Relaxed structures: W(110) on S-ended Ti2SC(0001) (211 MAX structure)

The metal film is strained to fit the substrate, and the learned potential PET-MAD placed it. DFT then relaxed the substrate's upper half and the film's two nearest planes, with the rest of the film rigid.

The substrate's slab alone (10 C, 10 S and 20 Ti atoms), relaxed in r2SCAN+rVV10:
40
Lattice="4.7932 -2.7673 0 1.5977 8.302 0 0 0 29.2757" pbc="T T F"
Ti 3.195 -1.845 5.5
Ti 1.597 0.923 5.5
Ti 4.793 0.923 5.5
Ti 3.195 3.69 5.5
Ti 1.597 6.457 5.5
C 0 0 6.503
C 3.195 0 6.503
C 1.598 2.768 6.503
C 4.793 2.768 6.503
C 3.195 5.535 6.503
Ti 1.598 -0.922 7.686
Ti 4.793 -0.922 7.686
Ti 3.196 1.845 7.686
Ti 1.598 4.612 7.686
Ti 4.793 4.612 7.686
S 3.195 -1.845 9.363
S 1.598 0.922 9.363
S 4.793 0.922 9.363
S 3.196 3.69 9.363
S 1.598 6.457 9.363
Ti 1.598 -0.922 11.053
Ti 4.793 -0.923 11.053
Ti 3.195 1.845 11.053
Ti 1.598 4.612 11.053
Ti 4.793 4.612 11.053
C 0 0 12.146
C 3.195 0 12.146
C 1.597 2.767 12.146
C 4.793 2.767 12.146
C 3.195 5.534 12.146
Ti 3.194 -1.845 13.4
Ti 1.597 0.922 13.4
Ti 4.792 0.922 13.4
Ti 3.195 3.69 13.4
Ti 1.597 6.457 13.4
S 1.597 -0.922 14.904
S 4.793 -0.923 14.904
S 3.195 1.845 14.904
S 1.597 4.612 14.904
S 4.793 4.612 14.904

The strained film alone (24 W atoms), relaxed in r2SCAN+rVV10:
24
Lattice="4.7932 -2.7673 0 1.5977 8.302 0 0 0 29.2757" pbc="T T F"
W 4.646 -1.325 17.307
W 2.249 0.058 17.307
W 5.179 1.442 17.307
W 2.782 2.826 17.307
W 5.711 4.209 17.307
W 3.315 5.593 17.307
W 3.715 0.75 19.42
W 1.319 2.134 19.42
W 4.248 3.517 19.42
W 1.852 4.901 19.42
W 4.781 6.285 19.42
W 2.384 7.668 19.42
W 4.648 -1.326 21.634
W 2.251 0.058 21.634
W 5.18 1.442 21.634
W 2.784 2.825 21.634
W 5.713 4.209 21.634
W 3.316 5.593 21.634
W 3.716 0.75 23.87
W 1.319 2.133 23.87
W 4.248 3.517 23.87
W 1.852 4.901 23.87
W 4.781 6.284 23.87
W 2.384 7.668 23.87
